Relaxed surfaces of La4Nd2O9 (C2/m)

Miller indices refer to the conventional cell with roughly a = 14.8 Å, b = 3.8 Å, c = 9.2 Å, beta = 100.3°. A slab's termination, or an adsorbate's site, needn't be the most stable one. Unless it was free, the lattice is the bulk crystal's, which may come from another functional.

A (20-1) slab (8 La, 4 Nd and 18 O atoms), relaxed in r2SCAN:
30
Lattice="3.744 0 0 1.872 10.6563 0 0 0 26.7627" pbc="T T F"
O 3.744 8.436 7.919
O 3.744 1.238 7.966
Nd 1.872 9.589 8.581
La 1.872 2.319 8.757
O 1.872 4.853 8.851
La 3.744 6.295 8.983
O 1.872 7.801 10.131
O 1.872 0.08 10.265
O 3.744 2.927 10.468
O 3.744 5.809 11.448
La 1.872 4.333 11.642
Nd 3.744 0.985 11.776
La 3.744 8.281 11.764
O 1.872 9.505 12.661
O 1.872 2.041 12.755
O 1.872 4.673 14.008
O 3.744 7.865 14.102
Nd 3.744 5.729 14.986
La 1.872 9.09 14.998
La 1.872 2.381 15.12
O 3.744 0.905 15.315
O 3.744 3.788 16.295
O 1.872 6.634 16.498
O 3.744 9.569 16.631
La 3.744 0.419 17.78
O 1.872 1.861 17.911
La 1.872 4.395 18.006
Nd 3.744 7.782 18.181
O 3.744 5.477 18.797
O 1.872 8.935 18.844

A (401) slab (16 La, 8 Nd and 36 O atoms), relaxed in r2SCAN:
60
Lattice="3.744 0 0 -1.872 20.9235 0 0 0 27.8858" pbc="T T F"
O 0 4.766 8.442
O 1.872 11.607 8.43
O 0 18.664 8.401
La 1.872 3.591 9.126
La 1.872 17.512 9.098
Nd 0 10.523 9.168
O 0 1.576 9.542
O 1.872 8.511 9.535
O 0 15.502 9.512
La 1.872 13.727 9.564
La 0 20.756 9.6
Nd 0 6.787 9.656
O 1.872 5.619 10.346
O 0 12.568 10.308
O 1.872 19.568 10.309
O 1.872 3.078 11.448
O 1.872 17.079 11.446
O 0 10.091 11.45
Nd 0 1.898 12.15
O 1.872 13.989 12.133
La 0 15.849 12.148
O 1.872 0.038 12.166
O 0 7.012 12.161
La 1.872 8.885 12.155
Nd 1.872 19.154 12.542
La 1.872 5.185 12.589
La 0 12.211 12.609
O 0 4.042 13.427
O 0 18.097 13.449
O 1.872 11.083 13.48
O 0 1.255 14.406
O 0 15.165 14.436
O 1.872 8.296 14.458
La 1.872 0.128 15.277
La 0 7.154 15.297
Nd 1.872 14.108 15.344
La 0 3.454 15.731
O 1.872 5.327 15.725
Nd 1.872 10.441 15.736
O 0 12.301 15.72
La 0 17.413 15.738
O 1.872 19.273 15.753
O 1.872 2.247 16.435
O 0 9.261 16.438
O 1.872 16.183 16.439
O 0 6.719 17.54
O 1.872 13.694 17.577
O 0 20.694 17.578
Nd 1.872 5.552 18.23
O 1.872 10.762 18.344
La 0 12.506 18.286
La 1.872 19.535 18.322
O 0 3.828 18.35
O 0 17.76 18.374
Nd 1.872 1.815 18.718
La 0 8.748 18.76
La 1.872 15.75 18.788
O 1.872 7.572 19.444
O 0 0.731 19.456
O 0 14.598 19.484

A (40-1) slab (12 La, 6 Nd and 27 O atoms), relaxed in r2SCAN:
45
Lattice="3.744 0 0 1.872 18.4495 0 0 0 26.047" pbc="T T F"
O 3.744 7.126 7.908
La 1.872 18.263 8.303
O 1.872 1.032 8.415
Nd 1.872 8.378 8.355
O 1.872 13.2 8.86
O 1.872 16.205 9.222
O 3.744 9.818 9.438
La 3.744 14.494 9.402
La 3.744 5.461 9.666
O 1.872 4.145 10.094
O 1.872 7.233 10.207
Nd 1.872 11.43 10.307
O 3.744 0.403 10.48
La 1.872 1.827 10.82
O 3.744 12.617 11.119
O 3.744 15.558 11.535
La 3.744 8.327 11.668
Nd 1.872 16.929 11.839
O 1.872 9.755 12.034
O 3.744 5.893 12.067
O 3.744 2.836 12.202
La 1.872 4.64 12.841
O 1.872 0 13.023
La 3.744 13.81 13.206
O 1.872 15.613 13.845
O 3.744 8.694 14.013
O 1.872 12.556 13.98
Nd 3.744 1.521 14.208
La 1.872 10.122 14.379
O 1.872 2.892 14.512
O 1.872 5.833 14.928
La 3.744 16.623 15.227
O 1.872 18.046 15.567
Nd 3.744 7.019 15.74
O 3.744 11.216 15.84
O 3.744 14.305 15.953
La 1.872 12.988 16.381
La 1.872 3.955 16.645
O 1.872 8.632 16.609
O 3.744 2.244 16.825
O 3.744 5.25 17.187
O 3.744 17.418 17.632
La 3.744 0.187 17.744
Nd 3.744 10.071 17.692
O 1.872 11.323 18.139

A (110) slab (12 La, 6 Nd and 27 O atoms), relaxed in r2SCAN:
45
Lattice="7.5953 0 0 -1.6031 9.0087 0 0 0 27.4349" pbc="T T F"
O 4.672 6.648 8.284
O 2.5 0.067 8.843
Nd -0.8 7.483 8.822
O 1.292 6.215 9.113
La 2.864 7.827 9.258
La 4.576 4.74 9.682
O 6.294 3.226 10.024
O 5.793 8.905 10.395
O 6.423 5.961 10.455
La 0.676 4.517 10.6
La 2.06 1.162 10.823
O 2.962 3.43 10.878
O 4.177 0.18 11.215
O 3.702 6.285 11.447
Nd 6.064 1.573 11.564
Nd 5.81 7.231 12.261
O 0.472 2.423 12.441
O 0.071 8.587 12.566
O 0.895 5.49 12.692
La 2.139 7.566 12.991
La 3.488 4.369 13.213
O 5.285 2.843 13.425
O 4.608 8.762 13.717
O 5.534 5.673 14.01
La -0.264 4.147 14.222
La 1.085 0.95 14.444
O 2.329 3.026 14.743
O 1.549 8.937 14.869
O 2.752 6.093 14.994
Nd 5.009 1.285 15.174
Nd 4.755 6.943 15.871
O 7.117 2.231 15.988
O -0.953 8.336 16.22
O 0.262 5.086 16.557
La 1.164 7.354 16.612
La 2.548 3.999 16.835
O 4.396 2.555 16.98
O 3.423 8.62 17.04
O 4.525 5.29 17.411
La 6.244 3.776 17.753
La 0.36 0.689 18.177
O 1.932 2.301 18.322
Nd 4.024 1.033 18.613
O 0.724 8.449 18.592
O 6.147 1.868 19.151

A (001) slab (16 La, 8 Nd and 36 O atoms), relaxed in r2SCAN with the first 34 atoms held:
60
Lattice="7.4879 0 0 -1.872 7.361 0 0 0 33.6389" pbc="T T F"
La 1.872 2.562 12.118
La 5.616 2.562 12.118
Nd 1.872 6.568 12.562
Nd 5.616 6.568 12.562
O 0 1.4 13.436
O 3.744 1.4 13.436
O 0 6.397 13.94
O 3.744 6.397 13.94
O 1.872 3.768 14.247
O 5.616 3.768 14.247
La 1.872 1.163 15.298
La 5.616 1.163 15.298
La 0 4.543 15.462
La 3.744 4.543 15.462
O 0 1.939 16.513
O 3.744 1.939 16.513
O 0 6.671 16.819
O 3.744 6.671 16.819
O 1.872 4.307 17.324
O 5.616 4.307 17.324
Nd 1.872 6.5 18.197
Nd 5.616 6.5 18.197
La 0 3.145 18.642
La 3.744 3.145 18.642
O 0 0.967 19.619
O 3.744 0.967 19.619
O 0 5.707 19.88
O 3.744 5.707 19.88
O 1.872 3.086 20.14
O 5.616 3.086 20.14
La 1.872 0.908 21.118
La 5.616 0.908 21.118
Nd 1.872 4.913 21.562
Nd 5.616 4.913 21.562
O 5.598 1.488 8.139
O 1.883 5.803 8.632
O 5.621 5.886 8.676
Nd -0.179 0.728 9.207
Nd 3.921 0.657 9.201
La 3.765 4.792 9.608
La -0.003 4.941 9.708
O 3.688 2.548 10.525
O 0.041 2.616 10.562
O 5.623 0.002 10.76
O -0.001 7.24 10.896
O 1.941 4.72 11.24
O 5.556 4.689 11.255
O 5.629 7.122 22.346
O 1.856 7.088 22.381
O -0.036 4.726 22.987
O 3.781 4.783 22.998
O 1.9 1.964 23.287
O 5.606 1.998 23.34
La 0.079 6.895 24.283
La 3.724 7.031 24.252
La 0.136 2.789 24.495
La 3.61 2.882 24.527
O 0.054 0.432 25.208
O 3.732 0.587 25.23
O 1.823 3.985 25.342

A (20-1) slab (12 La, 6 Nd and 27 O atoms), relaxed in r2SCAN with the first 19 atoms held:
45
Lattice="3.744 0 0 1.872 10.6563 0 0 0 32.9792" pbc="T T F"
O 1.872 9.473 12.626
O 1.872 2.068 12.726
O 1.872 4.646 14.036
O 3.744 7.898 14.137
Nd 3.744 5.719 14.919
La 1.872 9.132 14.989
O 3.744 0.919 15.11
La 1.872 2.36 15.106
O 3.744 3.806 16.303
O 1.872 6.714 16.49
O 3.744 9.622 16.676
La 3.744 0.412 17.873
O 1.872 1.853 17.869
La 1.872 4.297 17.99
Nd 3.744 7.71 18.06
O 3.744 5.531 18.842
O 1.872 8.782 18.943
O 3.744 0.704 20.253
O 1.872 3.956 20.353
O 3.744 8.415 7.938
O 3.744 1.209 7.972
Nd 1.872 9.573 8.605
La 1.872 2.278 8.78
O 1.872 4.837 8.893
La 3.744 6.283 8.996
O 1.872 7.757 10.132
O 1.872 0.055 10.273
O 3.744 2.901 10.474
O 3.744 5.794 11.521
La 1.872 4.314 11.632
Nd 3.744 0.984 11.829
La 3.744 8.267 11.766
Nd 1.872 1.788 21.15
La 3.744 5.161 21.213
La 1.872 9.115 21.347
O 3.744 7.634 21.458
O 3.744 10.528 22.505
O 3.744 2.717 22.707
O 1.872 5.672 22.847
La 3.744 7.146 23.983
O 1.872 8.591 24.086
La 3.744 0.494 24.199
Nd 1.872 3.855 24.374
O 1.872 1.564 25.007
O 3.744 5.013 25.041
